Relaxed crystal structures

CdSn2As2 (R-3m), relaxed in r2SCAN:
{"group": "R-3m", "cell": {"a": 4.054, "c": 26.009}, "sites": [["Cd", "3a", 0, 0, 0], ["Sn", "6c", 0, 0, 0.2106], ["As", "6c", 0, 0, 0.4001]]}

CdSn2As2 (I41/amd), relaxed in r2SCAN:
{"group": "I4_1/amd", "origin": 1, "cell": {"a": 4.384, "c": 31.241}, "sites": [["Cd", "4a", 0, 0, 0], ["As", "8e", 0, 0, 0.2017], ["Sn", "8e", 0, 0, 0.4031]]}

Ho2MgSn2 (P4/mbm), relaxed in r2SCAN+rVV10:
{"group": "P4/mbm", "cell": {"a": 7.581, "c": 4.446}, "sites": [["Ho", "4g", 0.1741, 0.6741, 0], ["Mg", "2b", 0, 0, 0.5], ["Sn", "4h", 0.3683, 0.8683, 0.5]]}

SrIn2Sn2 (P-3m1), relaxed in r2SCAN+rVV10:
{"group": "P-3m1", "cell": {"a": 4.766, "c": 7.893}, "sites": [["Sr", "1a", 0, 0, 0], ["In", "2d", "1/3", "2/3", 0.3635], ["Sn", "2d", "1/3", "2/3", 0.7508]]}

RbSn2Sb2 (C2/m), relaxed in r2SCAN+rVV10:
{"group": "C2/m", "cell": {"a": 7.758, "b": 4.2, "c": 10.871, "beta": 103.04}, "sites": [["Rb", "2a", 0, 0, 0], ["Sn", "4i", 0.2356, 0, 0.6094], ["Sb", "4i", 0.3991, 0, 0.2546]]}

SrNi2Sn2 (P4/nmm), relaxed in r2SCAN+rVV10:
{"group": "P4/nmm", "origin": 2, "cell": {"a": 4.461, "c": 10.267}, "sites": [["Sr", "2c", 0.25, 0.25, 0.2427], ["Ni", "2a", 0.75, 0.25, 0], ["Ni", "2c", 0.25, 0.25, 0.6283], ["Sn", "2b", 0.75, 0.25, 0.5], ["Sn", "2c", 0.25, 0.25, 0.8802]]}
